Relaxed structures: R-3m KTbS2(10-14) on I4/mmm Cs2HgO2(110)

4 cells of KTbS2(10-14) on 3 of Cs2HgO2(110), with [1-210] along [1-1-1]; the film is strained by +0.4% and −3.8% in the plane and +0.9% along its normal. The learned potential PET-MAD placed the film on the substrate, for up to three pairs of terminations. DFT then relaxed up to 6 Å on each side of the interface, with the rest of the substrate held and the rest of the film rigid, and the same atoms of each slab alone.

The interface (36 Cs, 18 Hg, 28 K, 36 O, 56 S and 28 Tb atoms), relaxed in r2SCAN+rVV10:
202
Lattice="3.0814 7.2896 0 -15.4068 7.2896 0 0 0 50.4" pbc="T T F"
Cs -0.008 2.45 6.764
Cs -9.249 4.85 6.771
Cs -3.086 4.85 6.771
Cs -9.252 9.739 6.764
Cs -3.089 9.739 6.764
Cs -12.33 12.139 6.771
O -3.097 1.974 6.893
O -6.171 5.328 6.896
O -0.009 5.328 6.896
Hg -12.336 7.295 6.876
Hg -6.174 7.295 6.876
Hg -0.011 7.295 6.876
O -12.341 9.263 6.893
O -6.179 9.263 6.893
O -9.253 12.618 6.896
Hg -0.005 0.004 9.827
O -0.015 1.971 9.81
O -9.245 5.328 9.82
O -3.083 5.328 9.82
Hg -9.249 7.294 9.827
Hg -3.086 7.294 9.827
O -9.259 9.261 9.81
O -3.096 9.261 9.81
O -12.327 12.617 9.82
Cs -3.086 2.412 9.914
Cs -6.165 4.885 9.912
Cs -0.002 4.885 9.912
Cs -12.33 9.702 9.914
Cs -6.168 9.702 9.914
Cs -9.246 12.175 9.912
O -3.081 1.983 12.992
Cs 0 2.397 12.992
Cs -9.244 4.893 12.992
Cs -3.081 4.893 12.992
O -6.163 5.306 12.992
O 0 5.306 12.992
Hg -12.325 7.29 12.992
Hg -6.163 7.29 12.992
Hg 0 7.29 12.992
O -12.325 9.273 12.992
O -6.163 9.273 12.992
Cs -9.244 9.687 12.992
Cs -3.081 9.687 12.992
Cs -12.325 12.182 12.992
O -9.244 12.596 12.992
Hg 0 0 16.073
O 0 1.983 16.073
Cs -3.081 2.397 16.073
Cs -6.163 4.893 16.073
Cs 0 4.893 16.073
O -9.244 5.306 16.073
O -3.081 5.306 16.073
Hg -9.244 7.29 16.073
Hg -3.081 7.29 16.073
O -9.244 9.273 16.073
O -3.081 9.273 16.073
Cs -12.325 9.687 16.073
Cs -6.163 9.687 16.073
Cs -9.244 12.182 16.073
O -12.325 12.596 16.073
O -3.035 1.798 19.113
Cs -3.112 4.787 19.079
Cs -9.213 4.968 19.088
O -6.217 5.418 19.146
Hg -6.184 7.381 19.111
O -6.21 9.349 19.054
Cs -3.033 9.745 19.056
Cs -0.036 2.276 19.203
Hg -0.024 7.124 19.213
Cs -9.248 9.699 19.205
Cs -12.335 12.165 19.214
O -9.135 12.551 19.187
O -0.059 5.152 19.276
Hg -12.295 7.225 19.287
O -12.343 9.19 19.398
O -3.149 5.309 21.931
Hg -3.079 7.269 21.932
O -3.009 9.226 21.896
Cs -5.775 9.953 22.044
O -12.165 12.52 22.027
Cs -3.314 2.432 22.23
Cs -6.101 5.011 22.254
Cs -0.272 4.757 22.394
Cs -12.42 9.764 22.48
Cs -9.039 12.223 22.501
Hg 2.815 7.059 22.638
Hg -8.787 7.571 23.069
O -0.745 1.652 23.213
O -9.251 5.626 23.173
O -8.216 9.468 23.32
S -6.484 6.683 25.21
S -4.942 10.245 25.327
Tb -1.034 1.797 25.4
Tb -8.927 5.478 25.444
K -3.504 7.346 25.467
Tb -7.476 9.253 25.487
S -14.04 10.295 25.461
S -12.549 13.774 25.549
K -5.053 3.668 25.621
S -2.049 4.423 25.692
S -0.523 8.032 25.67
K -12.808 7.365 25.81
S -9.968 8.115 25.803
K -11.193 11.009 25.771
S -8.372 11.843 25.819
Tb 0.443 5.473 25.969
S -8.89 5.534 28.344
S -7.382 9.188 28.331
S -1.205 1.886 28.357
Tb -2.169 4.435 28.544
S 0.34 5.533 28.545
K -6.01 6.343 28.454
Tb -0.603 8.156 28.541
K -4.49 9.944 28.5
Tb -9.828 8.098 28.559
K -13.696 9.905 28.619
Tb -8.28 11.76 28.571
S -4.653 3.419 28.722
S -3.079 7.049 28.711
K -12.143 13.602 28.662
S -12.335 7.06 28.792
S -10.794 10.706 28.783
S -2.13 4.476 31.335
S -9.834 8.121 31.335
S -0.59 8.121 31.335
S -8.293 11.766 31.335
K -0.757 1.591 31.526
Tb -4.608 3.412 31.527
K -8.46 5.236 31.526
K 0.783 5.236 31.526
Tb -12.311 7.057 31.527
Tb -3.067 7.057 31.527
K -6.92 8.881 31.526
Tb -10.771 10.702 31.527
S -5.546 5.997 31.719
S -13.249 9.642 31.719
S -4.005 9.642 31.719
S -11.708 13.287 31.719
S -4.583 3.45 34.306
S -12.286 7.094 34.306
S -3.042 7.094 34.306
S -10.745 10.739 34.306
K -1.669 4.21 34.497
Tb -5.519 6.03 34.497
K -9.372 7.854 34.497
K -0.128 7.854 34.497
Tb -13.223 9.675 34.497
Tb -3.979 9.675 34.497
K -7.831 11.499 34.497
Tb -11.682 13.32 34.497
S -0.295 1.326 34.69
S -7.998 4.971 34.69
S 1.246 4.971 34.69
S -6.457 8.616 34.69
S -5.494 6.068 37.277
S -13.198 9.713 37.277
S -3.954 9.713 37.277
S -11.657 13.357 37.277
Tb -0.268 1.359 37.468
K -4.121 3.183 37.468
Tb -7.972 5.004 37.468
Tb 1.272 5.004 37.468
K -11.824 6.828 37.468
K -2.58 6.828 37.468
Tb -6.431 8.648 37.468
K -10.284 10.473 37.468
S -1.206 3.944 37.66
S -8.909 7.589 37.66
S 0.334 7.589 37.66
S -7.369 11.234 37.66
S -0.253 1.362 40.249
S -7.956 5.007 40.249
S 1.288 5.007 40.249
S -6.415 8.652 40.249
Tb -1.168 3.932 40.439
K -5.072 5.791 40.443
Tb -8.871 7.577 40.439
Tb 0.373 7.577 40.439
K -12.776 9.436 40.443
K -3.532 9.436 40.443
Tb -7.33 11.222 40.439
K -11.235 13.081 40.443
S -3.683 2.894 40.519
S -11.386 6.539 40.519
S -2.142 6.539 40.519
S -9.846 10.184 40.519
Tb -3.77 2.95 43.17
S -1.253 3.991 43.196
Tb -11.474 6.595 43.17
Tb -2.23 6.595 43.17
S -8.956 7.636 43.196
S 0.288 7.636 43.196
Tb -9.933 10.239 43.17
S -7.416 11.28 43.196
K 0.157 1.089 43.578
K -7.547 4.733 43.578
K 1.697 4.733 43.578
S -4.591 5.474 43.571
K -6.006 8.378 43.578
S -12.295 9.118 43.571
S -3.051 9.118 43.571
S -10.754 12.763 43.571

The strained slab of R-3m KTbS2(10-14) alone (28 K, 56 S and 28 Tb atoms), relaxed in r2SCAN+rVV10:
112
Lattice="3.0814 7.2896 0 -15.4068 7.2896 0 0 0 32" pbc="T T F"
K -5.021 3.703 6.9
S -6.431 6.608 6.925
K -3.481 7.346 6.923
K -12.726 7.351 6.911
S -14.134 10.252 6.927
S -4.89 10.253 6.926
K -11.183 10.992 6.91
S -12.594 13.898 6.924
Tb -1.103 1.841 7.333
S -2.082 4.445 7.301
Tb -8.806 5.487 7.333
Tb 0.438 5.486 7.332
S -9.785 8.09 7.301
S -0.542 8.09 7.301
Tb -7.265 9.132 7.333
S -8.245 11.735 7.302
S -1.182 1.894 9.977
S -8.885 5.539 9.977
S 0.359 5.539 9.977
S -7.344 9.184 9.977
Tb -2.167 4.498 10.068
K -5.961 6.286 10.066
Tb -9.871 8.144 10.067
Tb -0.627 8.144 10.068
K -13.665 9.931 10.069
K -4.42 9.934 10.069
Tb -8.33 11.789 10.068
K -12.124 13.578 10.068
S -4.627 3.427 10.25
S -12.331 7.072 10.25
S -3.087 7.071 10.25
S -10.79 10.716 10.25
S -2.122 4.488 12.85
S -9.825 8.133 12.85
S -0.582 8.133 12.85
S -8.285 11.778 12.85
K -0.749 1.603 13.041
Tb -4.6 3.424 13.041
K -8.452 5.248 13.041
K 0.792 5.248 13.041
Tb -12.303 7.069 13.041
Tb -3.059 7.069 13.041
K -6.912 8.893 13.041
Tb -10.762 10.713 13.041
S -5.537 6.009 13.234
S -13.241 9.654 13.234
S -3.997 9.654 13.234
S -11.7 13.299 13.234
S -4.574 3.461 15.821
S -12.278 7.106 15.821
S -3.034 7.106 15.821
S -10.737 10.751 15.821
K -1.661 4.221 16.012
Tb -5.511 6.042 16.012
K -9.364 7.866 16.012
K -0.12 7.866 16.012
Tb -13.215 9.687 16.012
Tb -3.971 9.687 16.012
K -7.823 11.511 16.012
Tb -11.674 13.332 16.012
S -0.286 1.338 16.204
S -7.99 4.983 16.204
S 1.254 4.983 16.204
S -6.449 8.627 16.204
S -5.486 6.08 18.791
S -13.189 9.724 18.791
S -3.945 9.724 18.791
S -11.649 13.369 18.791
Tb -0.26 1.371 18.983
K -4.113 3.195 18.982
Tb -7.964 5.015 18.983
Tb 1.28 5.015 18.983
K -11.816 6.84 18.982
K -2.572 6.84 18.982
Tb -6.423 8.66 18.983
K -10.275 10.485 18.982
S -1.198 3.956 19.175
S -8.901 7.601 19.175
S 0.343 7.601 19.175
S -7.361 11.246 19.175
S -0.244 1.374 21.763
S -7.948 5.019 21.763
S 1.296 5.019 21.763
S -6.407 8.664 21.763
S -3.675 2.906 22.034
Tb -1.159 3.944 21.954
K -5.064 5.803 21.957
S -11.378 6.551 22.034
S -2.134 6.551 22.034
Tb -8.863 7.589 21.954
Tb 0.381 7.589 21.954
K -12.768 9.448 21.957
K -3.523 9.448 21.957
S -9.837 10.196 22.034
Tb -7.322 11.234 21.954
K -11.227 13.092 21.957
Tb -3.762 2.962 24.684
S -1.245 4.003 24.71
Tb -11.466 6.606 24.684
Tb -2.222 6.606 24.684
S -8.948 7.647 24.71
S 0.296 7.647 24.71
Tb -9.925 10.251 24.684
S -7.407 11.292 24.71
K 0.165 1.1 25.093
K -7.538 4.745 25.093
K 1.706 4.745 25.093
S -4.583 5.485 25.086
K -5.998 8.39 25.093
S -12.287 9.13 25.086
S -3.042 9.13 25.086
S -10.746 12.775 25.086
